Relaxed structures: CsCaI3

In CsCaI3, one I atom in 18 (5-fold site) was replaced by Se, Br or Te. All runs used one cell of 30 atoms, in which the atoms and the lattice relaxed.

Se substituting for I (5-fold site) in CsCaI3 (Cmcm), 1 in 18, spin-polarized, relaxed in HSE06:
30
Lattice="7.0066 8.0394 0.0345 -7.0066 8.0394 0.0345 0 0.0531 12.0551" pbc="T T T"
Ca -2.348 8.003 0.054
Ca 0.013 16.042 0.088
I -0.028 10.102 0.541
I 4.699 10.102 0.541
I -4.671 10.089 0.595
Cs 0.012 4.13 3.028
I 2.336 7.238 3.033
Cs 2.336 12.003 2.992
I -2.415 7.107 3.08
Cs -2.347 12.17 3.063
I 0.079 15.146 3.115
I -4.671 10.211 5.514
I -0.015 10.163 5.533
I 4.686 10.163 5.533
Ca -6.934 8.044 6.073
Ca -2.408 8.044 6.073
Ca 2.336 8.09 6.057
I 0.009 6.013 6.581
I 4.662 6.013 6.581
Se -4.671 6.265 6.826
Cs -2.349 4.019 8.987
Cs 0.014 12.058 9.021
I 0.035 0.866 9.05
Cs 2.336 3.974 9.052
I -2.371 8.905 9.084
I 2.336 8.97 9.064
I 0.003 6.001 11.547
I 4.669 6.001 11.547
I -4.671 5.967 11.55
Ca 2.336 8.093 12.062

Se substituting for I (5-fold site) in CsCaI3 (Cmcm), 1 in 18, spin-polarized, relaxed in PBEsol:
30
Lattice="6.8336 7.7087 0.0184 -6.8336 7.7087 0.0184 0 0.0273 11.9649" pbc="T T T"
Ca -2.293 7.67 0.038
Ca 0.016 15.379 0.057
I -4.556 9.758 0.512
I -0.025 9.758 0.472
I 4.581 9.758 0.472
Cs 0.006 3.916 2.986
I -2.343 6.876 3.031
I 2.278 6.98 2.986
Cs 2.278 11.501 2.985
Cs -2.284 11.625 3.005
I 0.066 14.585 3.049
I -0.015 9.793 5.505
I 4.571 9.793 5.505
I -4.556 9.87 5.487
Ca -6.753 7.7 6.003
Ca -2.358 7.7 6.003
Ca 2.278 7.726 5.986
I -0.006 5.669 6.461
I 4.562 5.669 6.461
Se -4.556 6.041 6.891
Cs -2.307 3.872 8.911
Cs 0.029 11.581 8.929
I 0.058 0.73 8.979
Cs 2.278 3.836 8.963
I -2.336 8.439 8.997
I 2.278 8.501 8.973
I -4.556 5.617 11.505
I -0.003 5.649 11.478
I 4.559 5.649 11.478
Ca 2.278 7.726 11.953

Se substituting for I (5-fold site) in CsCaI3 (Cmcm), 1 in 18, spin-polarized, relaxed in r2SCAN:
30
Lattice="6.9626 7.9255 0.0232 -6.9626 7.9255 0.0232 0 0.0353 12.0973" pbc="T T T"
Ca -2.332 7.892 0.04
Ca 0.012 15.818 0.063
I -4.642 9.991 0.546
I -0.024 9.997 0.516
I 4.666 9.997 0.516
Cs 0.01 4.038 3.028
I 2.321 7.162 3.03
Cs 2.321 11.842 3.02
I -2.386 7.061 3.074
Cs -2.331 11.964 3.051
I 0.066 14.986 3.097
I -4.642 10.1 5.546
I -0.014 10.039 5.553
I 4.656 10.039 5.553
Ca -6.89 7.921 6.08
Ca -2.393 7.921 6.08
Ca 2.321 7.953 6.063
I 0.001 5.874 6.567
I 4.641 5.874 6.567
Se -4.642 6.164 6.854
Cs -2.343 3.969 9.016
Cs 0.023 11.894 9.039
I 0.034 0.79 9.079
Cs 2.321 3.93 9.075
I -2.355 8.715 9.102
I 2.321 8.769 9.084
I -4.642 5.831 11.604
I -0.001 5.859 11.595
I 4.643 5.859 11.595
Ca 2.321 7.956 12.096

Br substituting for I (5-fold site) in CsCaI3 (Cmcm), 1 in 18, relaxed in HSE06:
30
Lattice="6.9952 8.0345 0.0069 -6.9952 8.0345 0.0069 0 0.0105 12.0496" pbc="T T T"
Ca -2.33 8.032 0.011
Ca 2.332 8.031 0.006
Ca 6.993 8.032 0.011
I -4.663 10.113 0.544
I 0.006 10.119 0.534
I 4.658 10.119 0.534
Cs -0.007 4.087 3.011
I -2.341 7.164 3.028
I 2.332 7.16 3.018
Cs -2.325 12.121 3.018
I 0.009 15.199 3.035
Cs 2.332 12.135 3.092
I -4.663 10.146 5.503
I -0.022 10.09 5.509
I 4.685 10.09 5.509
Ca 2.332 8.026 6.029
Ca -6.914 7.992 6.051
Ca -2.413 7.992 6.051
Br -4.663 6.153 6.533
I -0.024 5.949 6.561
I 4.687 5.949 6.561
I -0.005 0.871 9.041
Cs 2.332 3.945 9.045
Cs -2.37 3.974 8.992
I -2.326 8.906 9.048
I 2.332 8.901 9.038
Cs 0.038 12.008 8.999
I -4.663 5.955 11.53
I -0.005 5.958 11.518
I 4.668 5.958 11.518

Br substituting for I (5-fold site) in CsCaI3 (Cmcm), 1 in 18, relaxed in PBEsol:
30
Lattice="6.8405 7.6975 0.0069 -6.8405 7.6975 0.0069 0 0.0102 11.9407" pbc="T T T"
Ca -2.276 7.701 0.01
Ca 6.836 7.701 0.01
I -4.56 9.766 0.5
I 0.011 9.772 0.491
I 4.549 9.772 0.491
Cs -0.008 3.884 2.982
I -2.281 6.929 3
I 2.28 6.914 2.989
Cs -2.272 11.581 2.989
I 0 14.626 3.007
Cs 2.28 11.608 3.073
I -0.026 9.734 5.496
I 4.586 9.734 5.496
I -4.56 9.784 5.49
Ca -6.763 7.648 5.997
Ca -2.358 7.648 5.997
Ca 2.28 7.688 5.972
Br -4.56 5.807 6.449
I -0.018 5.624 6.463
I 4.579 5.624 6.463
Cs -2.332 3.844 8.91
Cs 0.052 11.541 8.917
I -0.012 0.782 8.958
Cs 2.28 3.809 8.959
I -2.268 8.48 8.964
I 2.28 8.464 8.956
I -0.008 5.634 11.446
I 4.569 5.634 11.446
I -4.56 5.638 11.477
Ca 2.28 7.701 11.946

Br substituting for I (5-fold site) in CsCaI3 (Cmcm), 1 in 18, relaxed in r2SCAN:
30
Lattice="6.9573 7.9045 0.0062 -6.9573 7.9045 0.0062 0 0.0093 12.0956" pbc="T T T"
Ca -2.315 7.907 0.01
Ca 2.319 7.897 0.005
Ca 6.953 7.907 0.01
I -4.638 9.993 0.522
I 0.01 9.998 0.512
I 4.628 9.998 0.512
Cs -0.009 3.996 3.022
I -2.324 7.104 3.04
I 2.319 7.091 3.029
Cs -2.31 11.901 3.028
I 0.005 15.009 3.046
Cs 2.319 11.927 3.11
I -4.638 10.013 5.545
I -0.02 9.966 5.553
I 4.658 9.966 5.553
Ca -6.879 7.857 6.073
Ca -2.398 7.857 6.073
Ca 2.319 7.893 6.05
Br -4.638 6.002 6.537
I -0.023 5.809 6.562
I 4.661 5.809 6.562
Cs -2.374 3.939 9.023
Cs 0.055 11.844 9.029
I -0.005 0.806 9.074
Cs 2.319 3.904 9.076
I -2.314 8.711 9.08
I 2.319 8.697 9.072
I -4.638 5.822 11.607
I -0.009 5.819 11.581
I 4.647 5.819 11.581

Te substituting for I (5-fold site) in CsCaI3 (Cmcm), 1 in 18, spin-polarized, relaxed in HSE06:
30
Lattice="7.04 8.1098 0.0146 -7.04 8.1098 0.0146 0 0.0227 12.0241" pbc="T T T"
Ca -2.361 8.08 0.023
Ca 0.014 16.19 0.038
I -4.693 10.168 0.563
I -0.025 10.164 0.55
I 4.718 10.164 0.55
Cs 2.347 12.154 2.935
Cs 0.014 4.168 3.013
I -2.41 7.163 3.036
I 2.347 7.258 3.007
Cs -2.361 12.278 3.028
I 0.064 15.273 3.05
I 0.013 10.242 5.471
I 4.68 10.242 5.471
I -4.693 10.265 5.464
Ca -0.002 0.041 5.994
Ca 2.347 8.141 6.021
Ca -2.344 8.151 6.009
I 0.018 6.072 6.553
I 4.675 6.072 6.553
Te -4.693 6.184 6.832
I 0.044 0.876 9.02
Cs -2.309 3.963 9.015
Cs 2.347 3.998 9.007
I -2.391 8.986 9.034
I 2.347 9.026 9.03
Cs -0.038 12.073 9.03
I -4.693 6.019 11.473
I 0.001 6.043 11.498
I 4.692 6.043 11.498
Ca 2.347 8.126 12.021

Te substituting for I (5-fold site) in CsCaI3 (Cmcm), 1 in 18, spin-polarized, relaxed in PBEsol:
30
Lattice="6.8802 7.7092 -0.0126 -6.8802 7.7092 -0.0126 0 -0.0186 11.9705" pbc="T T T"
I -4.587 9.753 0.465
I -0.033 9.753 0.469
I 4.62 9.753 0.469
Cs 2.293 11.543 2.938
Cs 0.019 3.918 2.982
I -2.337 6.884 2.975
I 2.293 6.984 2.969
Cs -2.312 11.628 2.969
I 0.043 14.593 2.962
I -4.587 9.814 5.448
I 0.012 9.818 5.474
I 4.575 9.818 5.474
Ca -0.001 0.006 5.948
Ca -2.292 7.716 5.935
Ca 2.293 7.731 5.97
I 0.022 5.668 6.451
I 4.565 5.668 6.451
Te -4.587 5.805 6.793
Cs 2.293 3.803 8.944
I 0.08 0.68 8.964
Cs -2.241 3.764 8.969
I -2.374 8.39 8.951
I 2.293 8.478 8.966
Cs -0.053 11.473 8.956
I -4.587 5.577 11.464
I 0.012 5.62 11.468
I 4.574 5.62 11.468
Ca 2.293 7.698 11.945
Ca 0.016 15.363 11.944
Ca -2.31 7.653 11.957

Te substituting for I (5-fold site) in CsCaI3 (Cmcm), 1 in 18, spin-polarized, relaxed in r2SCAN:
30
Lattice="7.0025 7.9615 -0.002 -7.0025 7.9615 -0.002 0 -0.0025 12.0889" pbc="T T T"
Ca -2.348 7.93 0.001
Ca 0.013 15.892 -0.001
I -4.668 10.028 0.514
I -0.028 10.029 0.513
I 4.697 10.029 0.513
Cs 0.018 4.061 3.019
I -2.379 7.091 3.024
I 2.334 7.185 3.01
Cs 2.334 11.93 2.966
Cs -2.352 12.022 3.017
I 0.045 15.052 3.022
I -4.668 10.099 5.499
I 0.009 10.089 5.511
I 4.659 10.089 5.511
Ca -0.002 0.019 6.019
Ca -2.332 7.981 6.017
Ca 2.334 7.985 6.041
I 0.022 5.903 6.549
I 4.646 5.903 6.549
Te -4.668 6.002 6.814
Cs 2.334 3.926 9.046
I 0.049 0.769 9.061
Cs -2.284 3.891 9.062
I -2.384 8.73 9.059
I 2.334 8.793 9.066
Cs -0.05 11.852 9.06
I -4.668 5.833 11.554
I 0.008 5.866 11.57
I 4.66 5.866 11.57
Ca 2.334 7.963 12.074
